Relaxed structures from a DFT study of H at the (11-21)[1-100] symmetric tilt grain boundary in hcp Ru

They can include metastable forms and reference structures, such as a clean host or a free molecule. Learned potentials proposed many of the starting structures, and made any amorphous part.

A periodic cell (HRu160), relaxed in r2SCAN with the first 28 atoms held:
161
Lattice="9.3673 0 0 -4.6836 8.9433 0 0 0 25.8807" pbc="T T T"
Ru 2.342 2.517 0
Ru 7.025 2.517 0
Ru 0 6.989 0
Ru 4.684 6.989 0
Ru 1.033 0.376 0.723
Ru 5.717 0.376 0.723
Ru -1.309 4.848 0.723
Ru 3.375 4.848 0.723
Ru 0.158 2.822 1.337
Ru 4.842 2.822 1.337
Ru -2.184 7.294 1.337
Ru 2.5 7.294 1.337
Ru 3.35 0.806 1.944
Ru 8.034 0.806 1.944
Ru 1.008 5.278 1.944
Ru 5.692 5.278 1.944
Ru 1.333 0.806 23.937
Ru 6.017 0.806 23.937
Ru -1.008 5.278 23.937
Ru 3.675 5.278 23.937
Ru -0.158 2.822 24.543
Ru 4.526 2.822 24.543
Ru -2.5 7.294 24.543
Ru 2.184 7.294 24.543
Ru 3.65 0.376 25.157
Ru 8.334 0.376 25.157
Ru 1.309 4.848 25.157
Ru 5.992 4.848 25.157
Ru 2.496 3.226 2.604
Ru 7.18 3.226 2.606
Ru 0.154 7.699 2.606
Ru 4.838 7.698 2.606
Ru 0.971 1.198 3.246
Ru 5.654 1.2 3.248
Ru -1.371 5.671 3.247
Ru 3.312 5.67 3.247
Ru 0.189 3.652 3.884
Ru 4.871 3.653 3.883
Ru -2.154 8.124 3.884
Ru 2.529 8.125 3.884
Ru 3.307 1.622 4.536
Ru 7.991 1.622 4.537
Ru 0.965 6.094 4.536
Ru 5.649 6.092 4.537
Ru 2.527 4.064 5.187
Ru 7.21 4.063 5.188
Ru 0.183 8.535 5.188
Ru 4.868 8.535 5.187
Ru 0.968 2.031 5.833
Ru 5.651 2.032 5.832
Ru -1.374 6.503 5.831
Ru 3.312 6.507 5.829
Ru 0.176 4.471 6.46
Ru 4.862 4.47 6.467
Ru -2.161 8.94 6.468
Ru 2.522 8.942 6.469
Ru 3.316 2.429 7.101
Ru 7.997 2.433 7.104
Ru 0.966 6.909 7.102
Ru 5.653 6.905 7.105
Ru 0.183 0.395 7.749
Ru 2.542 4.886 7.721
Ru 4.868 0.402 7.75
Ru -2.157 4.874 7.751
Ru 0.948 2.816 8.38
Ru 5.65 2.845 8.401
Ru -1.38 7.322 8.4
Ru 3.311 7.32 8.401
Ru 2.531 0.812 9.052
Ru 7.213 0.816 9.055
Ru 0.153 5.308 9.052
Ru 4.879 5.291 9.055
H 1.742 4.26 9.378
Ru 3.349 3.247 9.708
Ru -1.379 3.261 9.7
Ru -3.713 7.739 9.695
Ru 0.968 7.743 9.698
Ru 0.154 1.236 10.336
Ru 4.844 1.234 10.337
Ru -2.186 5.712 10.335
Ru 2.511 5.742 10.36
Ru 0.995 3.641 11.041
Ru 5.691 3.66 10.997
Ru -1.335 8.131 10.997
Ru 3.35 8.139 10.999
Ru 2.507 1.631 11.623
Ru 7.18 1.643 11.613
Ru 0.147 6.123 11.617
Ru 4.837 6.117 11.61
Ru -1.31 4.094 12.225
Ru 3.386 4.088 12.24
Ru -3.657 8.559 12.222
Ru 1.03 8.561 12.224
Ru -0.001 1.952 12.946
Ru 4.696 1.951 12.941
Ru -2.333 6.425 12.938
Ru 2.347 6.424 12.94
Ru 1.302 4.098 13.669
Ru 5.982 4.099 13.664
Ru -1.039 8.572 13.665
Ru 3.643 8.568 13.666
Ru 2.178 1.652 14.288
Ru 6.869 1.653 14.286
Ru -0.162 6.124 14.287
Ru 4.52 6.123 14.287
Ru -1.009 3.667 14.893
Ru 3.673 3.667 14.892
Ru -3.351 8.138 14.888
Ru 1.332 8.139 14.89
Ru -0.155 1.245 15.553
Ru 4.527 1.246 15.554
Ru -2.498 5.718 15.551
Ru 2.185 5.718 15.555
Ru 1.368 3.273 16.196
Ru 6.052 3.274 16.192
Ru -0.974 7.745 16.192
Ru 3.71 7.746 16.194
Ru 2.152 0.819 16.831
Ru 6.835 0.82 16.831
Ru -0.191 5.292 16.832
Ru 4.493 5.291 16.831
Ru 3.715 2.85 17.485
Ru -0.969 2.85 17.483
Ru -3.31 7.321 17.482
Ru 1.373 7.322 17.483
Ru -0.186 0.407 18.134
Ru 4.498 0.407 18.133
Ru -2.528 4.879 18.133
Ru 2.156 4.879 18.134
Ru 1.371 2.439 18.778
Ru 6.055 2.439 18.778
Ru -0.971 6.911 18.778
Ru 3.713 6.911 18.778
Ru 2.159 0 19.414
Ru 6.843 0 19.414
Ru -0.183 4.472 19.414
Ru 4.501 4.472 19.414
Ru -0.972 2.036 20.05
Ru 3.712 2.035 20.05
Ru -3.313 6.507 20.049
Ru 1.37 6.507 20.049
Ru 2.156 4.066 20.694
Ru 6.839 4.066 20.694
Ru -0.186 8.538 20.694
Ru 4.498 8.538 20.694
Ru 1.374 1.624 21.344
Ru 6.058 1.624 21.344
Ru -0.967 6.096 21.343
Ru 3.716 6.096 21.344
Ru -0.189 3.654 21.996
Ru 4.494 3.654 21.996
Ru -2.531 8.125 21.996
Ru 2.152 8.125 21.996
Ru 3.711 1.201 22.634
Ru 8.395 1.201 22.634
Ru 1.37 5.673 22.634
Ru 6.053 5.673 22.634
Ru 2.185 3.226 23.275
Ru 6.868 3.227 23.275
Ru -0.157 7.698 23.275
Ru 4.526 7.698 23.275

A periodic cell (HRu160), relaxed in r2SCAN with the first 28 atoms held:
161
Lattice="9.3673 0 0 -4.6836 8.9433 0 0 0 25.8807" pbc="T T T"
Ru 2.342 2.517 0
Ru 7.025 2.517 0
Ru 0 6.989 0
Ru 4.684 6.989 0
Ru 1.033 0.376 0.723
Ru 5.717 0.376 0.723
Ru -1.309 4.848 0.723
Ru 3.375 4.848 0.723
Ru 0.158 2.822 1.337
Ru 4.842 2.822 1.337
Ru -2.184 7.294 1.337
Ru 2.5 7.294 1.337
Ru 3.35 0.806 1.944
Ru 8.034 0.806 1.944
Ru 1.008 5.278 1.944
Ru 5.692 5.278 1.944
Ru 1.333 0.806 23.937
Ru 6.017 0.806 23.937
Ru -1.008 5.278 23.937
Ru 3.675 5.278 23.937
Ru -0.158 2.822 24.543
Ru 4.526 2.822 24.543
Ru -2.5 7.294 24.543
Ru 2.184 7.294 24.543
Ru 3.65 0.376 25.157
Ru 8.334 0.376 25.157
Ru 1.309 4.848 25.157
Ru 5.992 4.848 25.157
Ru 2.496 3.227 2.605
Ru 7.18 3.226 2.606
Ru 0.154 7.698 2.606
Ru 4.838 7.698 2.606
Ru 0.971 1.199 3.247
Ru 5.655 1.199 3.247
Ru -1.371 5.671 3.247
Ru 3.313 5.671 3.247
Ru 0.188 3.653 3.884
Ru 4.872 3.653 3.884
Ru -2.154 8.124 3.883
Ru 2.53 8.124 3.884
Ru 3.308 1.621 4.536
Ru 7.992 1.621 4.536
Ru 0.966 6.093 4.536
Ru 5.65 6.093 4.537
Ru 2.526 4.064 5.186
Ru 7.21 4.063 5.186
Ru 0.184 8.535 5.185
Ru 4.868 8.535 5.188
Ru 0.969 2.032 5.831
Ru 5.652 2.032 5.832
Ru -1.373 6.503 5.828
Ru 3.31 6.505 5.831
Ru 7.207 -0.001 6.465
Ru 0.181 4.471 6.466
Ru 4.864 4.471 6.467
Ru -2.16 8.942 6.467
Ru 3.311 2.437 7.102
Ru 7.995 2.434 7.104
Ru 0.969 6.909 7.104
Ru 5.653 6.907 7.103
Ru 0.187 0.403 7.748
Ru -2.157 4.875 7.746
Ru 2.527 4.875 7.747
Ru 4.869 0.406 7.752
Ru 0.965 2.847 8.397
Ru 5.651 2.849 8.396
Ru -1.376 7.317 8.397
Ru 3.307 7.318 8.395
Ru 2.528 0.82 9.041
Ru 7.209 0.814 9.05
Ru 0.187 5.289 9.048
Ru 4.872 5.288 9.052
Ru -1.369 3.269 9.686
Ru 3.313 3.271 9.686
Ru -3.704 7.737 9.692
Ru 0.976 7.734 9.689
Ru 0.152 1.242 10.332
Ru 4.856 1.252 10.308
Ru -2.187 5.699 10.328
Ru 2.498 5.715 10.324
Ru 1.004 3.671 10.987
Ru 5.694 3.658 11
Ru -1.359 8.096 10.966
Ru 3.355 8.13 10.987
Ru 7.204 1.646 11.598
Ru 2.457 1.665 11.596
Ru 0.162 6.114 11.608
Ru 4.841 6.11 11.605
H 4.058 0.547 11.994
Ru -1.307 4.091 12.22
Ru 3.366 4.096 12.215
Ru -3.666 8.554 12.221
Ru 1.084 8.56 12.245
Ru 0.018 1.952 12.931
Ru -2.34 6.423 12.938
Ru 2.348 6.416 12.942
Ru 4.666 1.99 12.989
Ru 1.305 4.096 13.665
Ru 5.994 4.106 13.666
Ru -1.042 8.547 13.693
Ru 3.627 8.574 13.653
Ru 2.186 1.654 14.289
Ru 6.86 1.654 14.282
Ru -0.161 6.114 14.286
Ru 4.524 6.127 14.283
Ru -1.009 3.664 14.888
Ru 3.675 3.671 14.898
Ru -3.351 8.141 14.89
Ru 1.328 8.135 14.893
Ru -0.161 1.242 15.55
Ru 4.528 1.25 15.56
Ru -2.497 5.717 15.553
Ru 2.184 5.718 15.556
Ru 1.368 3.272 16.19
Ru 6.053 3.276 16.194
Ru -0.973 7.745 16.193
Ru 3.708 7.745 16.193
Ru 2.15 0.82 16.833
Ru 6.836 0.819 16.83
Ru -0.19 5.291 16.832
Ru 4.494 5.294 16.832
Ru -0.968 2.849 17.483
Ru 3.716 2.851 17.485
Ru -3.31 7.323 17.483
Ru 1.373 7.321 17.487
Ru -0.186 0.408 18.132
Ru 4.497 0.406 18.138
Ru -2.527 4.879 18.134
Ru 2.155 4.879 18.133
Ru 1.371 2.439 18.777
Ru 6.055 2.44 18.778
Ru -0.971 6.91 18.78
Ru 3.713 6.912 18.777
Ru 2.16 0 19.414
Ru 6.843 0 19.414
Ru -0.183 4.471 19.414
Ru 4.501 4.472 19.414
Ru -0.971 2.035 20.049
Ru -3.314 6.507 20.05
Ru 1.37 6.507 20.05
Ru 3.712 2.036 20.05
Ru 2.156 4.066 20.694
Ru 6.839 4.066 20.695
Ru -0.186 8.538 20.695
Ru 4.497 8.538 20.694
Ru 1.375 1.624 21.344
Ru 6.058 1.624 21.344
Ru -0.967 6.095 21.345
Ru 3.716 6.096 21.344
Ru -0.189 3.653 21.996
Ru 4.494 3.654 21.996
Ru -2.531 8.125 21.996
Ru 2.153 8.125 21.996
Ru 3.711 1.201 22.635
Ru 8.395 1.201 22.634
Ru 1.369 5.673 22.634
Ru 6.053 5.672 22.634
Ru 2.185 3.227 23.275
Ru 6.869 3.226 23.275
Ru -0.157 7.698 23.275
Ru 4.526 7.698 23.275

A periodic cell (HRu160), relaxed in r2SCAN with the first 28 atoms held:
161
Lattice="9.3673 0 0 -4.6836 8.9433 0 0 0 25.8807" pbc="T T T"
Ru 2.342 2.517 0
Ru 7.025 2.517 0
Ru 0 6.989 0
Ru 4.684 6.989 0
Ru 1.033 0.376 0.723
Ru 5.717 0.376 0.723
Ru -1.309 4.848 0.723
Ru 3.375 4.848 0.723
Ru 0.158 2.822 1.337
Ru 4.842 2.822 1.337
Ru -2.184 7.294 1.337
Ru 2.5 7.294 1.337
Ru 3.35 0.806 1.944
Ru 8.034 0.806 1.944
Ru 1.008 5.278 1.944
Ru 5.692 5.278 1.944
Ru 1.333 0.806 23.937
Ru 6.017 0.806 23.937
Ru -1.008 5.278 23.937
Ru 3.675 5.278 23.937
Ru -0.158 2.822 24.543
Ru 4.526 2.822 24.543
Ru -2.5 7.294 24.543
Ru 2.184 7.294 24.543
Ru 3.65 0.376 25.157
Ru 8.334 0.376 25.157
Ru 1.309 4.848 25.157
Ru 5.992 4.848 25.157
Ru 2.496 3.226 2.606
Ru 7.18 3.226 2.606
Ru 0.155 7.698 2.606
Ru 4.838 7.698 2.606
Ru 0.971 1.198 3.245
Ru 5.654 1.199 3.248
Ru -1.371 5.67 3.247
Ru 3.313 5.671 3.247
Ru 0.189 3.652 3.884
Ru 4.871 3.652 3.884
Ru -2.154 8.123 3.882
Ru 2.53 8.125 3.885
Ru 3.307 1.621 4.537
Ru 7.992 1.622 4.536
Ru 0.966 6.093 4.536
Ru 5.65 6.093 4.537
Ru 2.526 4.064 5.186
Ru 7.21 4.062 5.188
Ru 0.185 8.535 5.187
Ru 4.869 8.535 5.186
Ru 0.968 2.032 5.832
Ru 5.652 2.031 5.831
Ru -1.374 6.504 5.83
Ru 3.311 6.503 5.832
Ru 0.179 4.474 6.463
Ru 4.865 4.47 6.467
Ru -2.16 8.941 6.469
Ru 2.523 8.942 6.468
Ru 3.316 2.436 7.097
Ru 7.997 2.434 7.104
Ru 0.969 6.906 7.106
Ru 5.653 6.905 7.104
Ru 0.18 0.397 7.744
Ru 4.866 0.402 7.747
Ru -2.157 4.874 7.749
Ru 2.529 4.877 7.747
Ru 5.65 2.845 8.401
Ru 0.951 2.857 8.368
Ru -1.374 7.308 8.398
Ru 3.307 7.316 8.4
Ru 2.547 0.786 9.031
Ru 7.211 0.815 9.053
Ru 0.184 5.289 9.054
Ru 4.875 5.293 9.051
Ru -1.379 3.27 9.695
Ru 3.347 3.286 9.696
Ru -3.715 7.734 9.691
Ru 0.97 7.737 9.694
H 1.743 2.222 10.023
Ru 0.121 1.224 10.342
Ru 4.849 1.235 10.336
Ru -2.187 5.713 10.334
Ru 2.5 5.716 10.338
Ru 1 3.689 11.028
Ru 5.691 3.659 10.995
Ru -1.332 8.128 10.996
Ru 3.346 8.127 11.002
Ru 7.18 1.646 11.607
Ru 0.156 6.121 11.607
Ru 4.84 6.113 11.606
Ru 2.519 1.614 11.655
Ru -1.309 4.094 12.225
Ru 3.382 4.097 12.234
Ru -3.665 8.552 12.227
Ru 1.033 8.562 12.223
Ru 4.702 1.957 12.94
Ru -2.337 6.426 12.94
Ru 2.341 6.424 12.945
Ru -0.013 1.947 12.958
Ru 1.3 4.093 13.664
Ru 5.987 4.099 13.665
Ru -1.042 8.577 13.661
Ru 3.641 8.566 13.669
Ru 2.173 1.655 14.295
Ru 6.87 1.652 14.286
Ru -0.162 6.124 14.282
Ru 4.52 6.12 14.283
Ru -1.01 3.669 14.895
Ru 3.672 3.667 14.891
Ru -3.351 8.136 14.889
Ru 1.328 8.14 14.889
Ru -0.154 1.245 15.554
Ru 4.525 1.246 15.554
Ru -2.5 5.718 15.553
Ru 2.183 5.717 15.551
Ru 1.367 3.276 16.199
Ru 6.051 3.273 16.192
Ru -0.975 7.746 16.19
Ru 3.709 7.745 16.193
Ru 2.151 0.819 16.834
Ru 6.833 0.82 16.831
Ru -0.192 5.293 16.831
Ru 4.492 5.29 16.83
Ru 3.714 2.85 17.485
Ru -0.969 2.85 17.483
Ru -3.312 7.321 17.483
Ru 1.373 7.321 17.483
Ru -0.187 0.406 18.135
Ru 4.497 0.407 18.133
Ru -2.529 4.879 18.133
Ru 2.155 4.879 18.135
Ru 1.37 2.44 18.778
Ru 6.054 2.439 18.777
Ru -0.972 6.911 18.777
Ru 3.712 6.911 18.777
Ru 2.159 -0.001 19.415
Ru 6.842 0 19.414
Ru -0.184 4.472 19.414
Ru 4.501 4.472 19.414
Ru -0.972 2.035 20.05
Ru 3.712 2.035 20.049
Ru -3.314 6.507 20.049
Ru 1.369 6.507 20.049
Ru 2.155 4.066 20.694
Ru 6.839 4.066 20.694
Ru -0.187 8.538 20.695
Ru 4.497 8.537 20.695
Ru 1.374 1.624 21.344
Ru 6.058 1.624 21.343
Ru -0.968 6.096 21.343
Ru 3.716 6.096 21.344
Ru -0.19 3.654 21.996
Ru 4.494 3.653 21.996
Ru -2.531 8.125 21.995
Ru 2.152 8.125 21.996
Ru 3.711 1.201 22.634
Ru 8.395 1.201 22.634
Ru 1.369 5.673 22.634
Ru 6.053 5.672 22.634
Ru 2.184 3.226 23.275
Ru 6.868 3.227 23.275
Ru -0.157 7.698 23.275
Ru 4.526 7.698 23.275

A periodic cell (HRu160), relaxed in r2SCAN with the first 28 atoms held:
161
Lattice="9.3673 0 0 -4.6836 8.9433 0 0 0 25.8807" pbc="T T T"
Ru 2.342 2.517 0
Ru 7.025 2.517 0
Ru 0 6.989 0
Ru 4.684 6.989 0
Ru 1.033 0.376 0.723
Ru 5.717 0.376 0.723
Ru -1.309 4.848 0.723
Ru 3.375 4.848 0.723
Ru 0.158 2.822 1.337
Ru 4.842 2.822 1.337
Ru -2.184 7.294 1.337
Ru 2.5 7.294 1.337
Ru 3.35 0.806 1.944
Ru 8.034 0.806 1.944
Ru 1.008 5.278 1.944
Ru 5.692 5.278 1.944
Ru 1.333 0.806 23.937
Ru 6.017 0.806 23.937
Ru -1.008 5.278 23.937
Ru 3.675 5.278 23.937
Ru -0.158 2.822 24.543
Ru 4.526 2.822 24.543
Ru -2.5 7.294 24.543
Ru 2.184 7.294 24.543
Ru 3.65 0.376 25.157
Ru 8.334 0.376 25.157
Ru 1.309 4.848 25.157
Ru 5.992 4.848 25.157
Ru 2.497 3.227 2.606
Ru 7.18 3.227 2.605
Ru 0.155 7.699 2.606
Ru 4.838 7.699 2.606
Ru 0.971 1.2 3.246
Ru 5.654 1.2 3.247
Ru -1.371 5.672 3.247
Ru 3.312 5.672 3.247
Ru 0.188 3.654 3.884
Ru 4.872 3.654 3.884
Ru -2.154 8.126 3.884
Ru 2.53 8.126 3.883
Ru 3.308 1.624 4.537
Ru 7.992 1.623 4.534
Ru 0.966 6.096 4.536
Ru 5.65 6.095 4.537
Ru 2.525 4.066 5.187
Ru 7.21 4.066 5.187
Ru 0.184 8.538 5.187
Ru 4.867 8.537 5.184
Ru 0.968 2.034 5.83
Ru 5.653 2.035 5.83
Ru -1.373 6.507 5.83
Ru 3.31 6.507 5.831
Ru 2.523 0.002 6.466
Ru 7.207 0.004 6.467
Ru 0.181 4.474 6.465
Ru 4.864 4.472 6.467
Ru 3.31 2.438 7.104
Ru 7.994 2.441 7.105
Ru 0.97 6.909 7.103
Ru 5.652 6.911 7.103
Ru 0.185 0.408 7.749
Ru 4.869 0.407 7.745
Ru -2.159 4.884 7.745
Ru 2.527 4.879 7.748
Ru 5.652 2.849 8.397
Ru 0.971 2.853 8.389
Ru -1.377 7.323 8.398
Ru 3.307 7.321 8.397
Ru 7.21 0.815 9.046
Ru 0.189 5.296 9.047
Ru 4.871 5.294 9.048
Ru 2.524 0.819 9.051
Ru -1.388 3.284 9.664
Ru 3.316 3.272 9.693
Ru -3.713 7.736 9.69
Ru 0.972 7.747 9.685
Ru 0.178 1.216 10.305
Ru 4.834 1.245 10.33
Ru -2.192 5.721 10.331
Ru 2.498 5.721 10.331
Ru 1.046 3.684 10.995
Ru 5.68 3.671 10.992
Ru -1.335 8.135 10.995
Ru 3.344 8.137 10.995
H -0.579 2.655 11.312
Ru 2.519 1.637 11.61
Ru 7.136 1.64 11.618
Ru 0.164 6.127 11.596
Ru 4.837 6.122 11.601
Ru 3.374 4.091 12.22
Ru -3.651 8.568 12.223
Ru 1.029 8.554 12.222
Ru -1.31 4.133 12.25
Ru 4.707 1.951 12.93
Ru 2.338 6.418 12.946
Ru -0.014 1.933 12.992
Ru -2.363 6.433 12.955
Ru 1.31 4.089 13.671
Ru 5.985 4.095 13.67
Ru -1.04 8.57 13.66
Ru 3.645 8.553 13.672
Ru 2.176 1.644 14.287
Ru 6.874 1.645 14.288
Ru -0.166 6.112 14.273
Ru 4.524 6.114 14.28
Ru -1.01 3.667 14.9
Ru 3.673 3.658 14.887
Ru -3.354 8.131 14.892
Ru 1.33 8.131 14.889
Ru -0.156 1.24 15.555
Ru 4.525 1.238 15.554
Ru -2.5 5.714 15.555
Ru 2.18 5.71 15.551
Ru 1.368 3.269 16.197
Ru 6.051 3.265 16.192
Ru -0.973 7.739 16.189
Ru 3.709 7.737 16.194
Ru 2.152 0.814 16.832
Ru 6.834 0.814 16.834
Ru -0.191 5.287 16.832
Ru 4.491 5.285 16.831
Ru -0.969 2.844 17.487
Ru 3.715 2.846 17.484
Ru -3.311 7.316 17.484
Ru 1.373 7.316 17.483
Ru -0.187 0.401 18.138
Ru 4.497 0.403 18.131
Ru -2.529 4.874 18.135
Ru 2.156 4.874 18.134
Ru 1.37 2.435 18.778
Ru 6.054 2.435 18.778
Ru -0.972 6.908 18.777
Ru 3.712 6.907 18.778
Ru -0.183 4.468 19.414
Ru 4.501 4.467 19.413
Ru -2.525 8.939 19.414
Ru 2.159 8.939 19.414
Ru 3.712 2.032 20.049
Ru -3.314 6.504 20.05
Ru 1.37 6.504 20.049
Ru -0.972 2.032 20.051
Ru 2.155 4.063 20.695
Ru 6.839 4.063 20.694
Ru -0.186 8.535 20.695
Ru 4.497 8.534 20.695
Ru 1.374 1.621 21.344
Ru 6.057 1.621 21.344
Ru -0.968 6.093 21.344
Ru 3.716 6.093 21.344
Ru -0.189 3.652 21.996
Ru 4.494 3.651 21.996
Ru -2.531 8.123 21.996
Ru 2.152 8.123 21.996
Ru 3.711 1.2 22.634
Ru 8.394 1.2 22.634
Ru 1.369 5.671 22.634
Ru 6.053 5.671 22.634
Ru 2.185 3.225 23.275
Ru 6.868 3.226 23.275
Ru -0.157 7.697 23.275
Ru 4.526 7.697 23.274

A periodic cell (HRu160), relaxed in r2SCAN with the first 28 atoms held:
161
Lattice="9.3673 0 0 -4.6836 8.9433 0 0 0 25.8807" pbc="T T T"
Ru 2.342 2.517 0
Ru 7.025 2.517 0
Ru 0 6.989 0
Ru 4.684 6.989 0
Ru 1.033 0.376 0.723
Ru 5.717 0.376 0.723
Ru -1.309 4.848 0.723
Ru 3.375 4.848 0.723
Ru 0.158 2.822 1.337
Ru 4.842 2.822 1.337
Ru -2.184 7.294 1.337
Ru 2.5 7.294 1.337
Ru 3.35 0.806 1.944
Ru 8.034 0.806 1.944
Ru 1.008 5.278 1.944
Ru 5.692 5.278 1.944
Ru 1.333 0.806 23.937
Ru 6.017 0.806 23.937
Ru -1.008 5.278 23.937
Ru 3.675 5.278 23.937
Ru -0.158 2.822 24.543
Ru 4.526 2.822 24.543
Ru -2.5 7.294 24.543
Ru 2.184 7.294 24.543
Ru 3.65 0.376 25.157
Ru 8.334 0.376 25.157
Ru 1.309 4.848 25.157
Ru 5.992 4.848 25.157
Ru 2.497 3.227 2.605
Ru 7.18 3.227 2.606
Ru 0.155 7.698 2.606
Ru 4.838 7.699 2.605
Ru 0.971 1.199 3.247
Ru 5.655 1.199 3.247
Ru -1.371 5.671 3.246
Ru 3.312 5.671 3.247
Ru 0.188 3.654 3.884
Ru 4.872 3.653 3.884
Ru -2.154 8.124 3.882
Ru 2.53 8.125 3.884
Ru 3.307 1.623 4.536
Ru 7.992 1.623 4.537
Ru 0.966 6.095 4.537
Ru 5.65 6.094 4.534
Ru 2.526 4.065 5.186
Ru 7.21 4.065 5.186
Ru 0.184 8.537 5.186
Ru 4.869 8.536 5.187
Ru 0.969 2.035 5.83
Ru 5.653 2.032 5.831
Ru -1.374 6.506 5.831
Ru 3.311 6.505 5.831
Ru 2.524 0.001 6.467
Ru 7.208 0 6.467
Ru 0.181 4.471 6.468
Ru 4.866 4.473 6.466
Ru 3.314 2.442 7.098
Ru 7.994 2.437 7.103
Ru 0.969 6.908 7.104
Ru 5.653 6.909 7.106
Ru 0.18 0.407 7.741
Ru 4.867 0.405 7.747
Ru -2.157 4.875 7.748
Ru 2.527 4.877 7.748
Ru 5.65 2.848 8.398
Ru 0.964 2.851 8.395
Ru -1.371 7.313 8.392
Ru 3.31 7.319 8.397
Ru 2.548 0.832 9.015
Ru 7.212 0.817 9.053
Ru 0.187 5.29 9.051
Ru 4.871 5.283 9.052
Ru -1.373 3.272 9.691
Ru 3.318 3.273 9.692
Ru -3.731 7.712 9.671
Ru 0.973 7.739 9.694
Ru 4.847 1.246 10.334
Ru 0.124 1.262 10.335
Ru -2.182 5.711 10.33
Ru 2.498 5.713 10.332
H 1.763 0.213 10.636
Ru 1.006 3.668 10.997
Ru 5.691 3.663 10.995
Ru -1.3 8.117 11.007
Ru 3.338 8.128 10.999
Ru 7.179 1.644 11.604
Ru 2.506 1.675 11.632
Ru 0.162 6.107 11.613
Ru 4.837 6.115 11.607
Ru -1.312 4.088 12.22
Ru 3.375 4.096 12.223
Ru 1.029 8.562 12.22
Ru -3.664 8.543 12.264
Ru 4.689 1.955 12.944
Ru -2.337 6.417 12.947
Ru 2.346 6.425 12.94
Ru -0.013 1.955 12.954
Ru 1.302 4.096 13.663
Ru 5.988 4.095 13.665
Ru -1.04 8.566 13.667
Ru 3.637 8.567 13.674
Ru 2.176 1.647 14.284
Ru 6.865 1.649 14.284
Ru -0.162 6.121 14.286
Ru 4.522 6.118 14.282
Ru -1.009 3.664 14.891
Ru 3.672 3.663 14.888
Ru -3.352 8.136 14.896
Ru 1.328 8.137 14.892
Ru -0.157 1.244 15.555
Ru 4.524 1.243 15.553
Ru -2.5 5.714 15.554
Ru 2.184 5.714 15.551
Ru 1.368 3.271 16.192
Ru 6.051 3.271 16.192
Ru -0.976 7.743 16.194
Ru 3.709 7.742 16.194
Ru 2.15 0.817 16.834
Ru 6.833 0.818 16.831
Ru -0.191 5.289 16.831
Ru 4.492 5.288 16.83
Ru -0.969 2.847 17.483
Ru 3.715 2.848 17.483
Ru -3.312 7.318 17.487
Ru 1.373 7.32 17.483
Ru -0.187 0.404 18.135
Ru 4.497 0.405 18.133
Ru -2.529 4.876 18.134
Ru 2.155 4.877 18.133
Ru 1.37 2.438 18.778
Ru 6.054 2.437 18.777
Ru -0.972 6.909 18.778
Ru 3.712 6.909 18.778
Ru -0.183 4.47 19.414
Ru 4.501 4.47 19.414
Ru -2.525 8.942 19.415
Ru 2.159 8.941 19.414
Ru -0.972 2.034 20.05
Ru 3.712 2.034 20.049
Ru -3.314 6.505 20.05
Ru 1.37 6.505 20.05
Ru 2.155 4.065 20.694
Ru 6.839 4.064 20.694
Ru -0.187 8.536 20.695
Ru 4.497 8.536 20.695
Ru 1.374 1.623 21.344
Ru 6.058 1.623 21.343
Ru -0.968 6.094 21.344
Ru 3.716 6.094 21.344
Ru -0.189 3.653 21.996
Ru 4.494 3.653 21.996
Ru -2.531 8.124 21.996
Ru 2.152 8.124 21.996
Ru 3.711 1.2 22.634
Ru 8.395 1.2 22.634
Ru 1.369 5.672 22.634
Ru 6.053 5.672 22.634
Ru 2.185 3.226 23.275
Ru 6.868 3.226 23.275
Ru -0.157 7.698 23.275
Ru 4.527 7.698 23.275
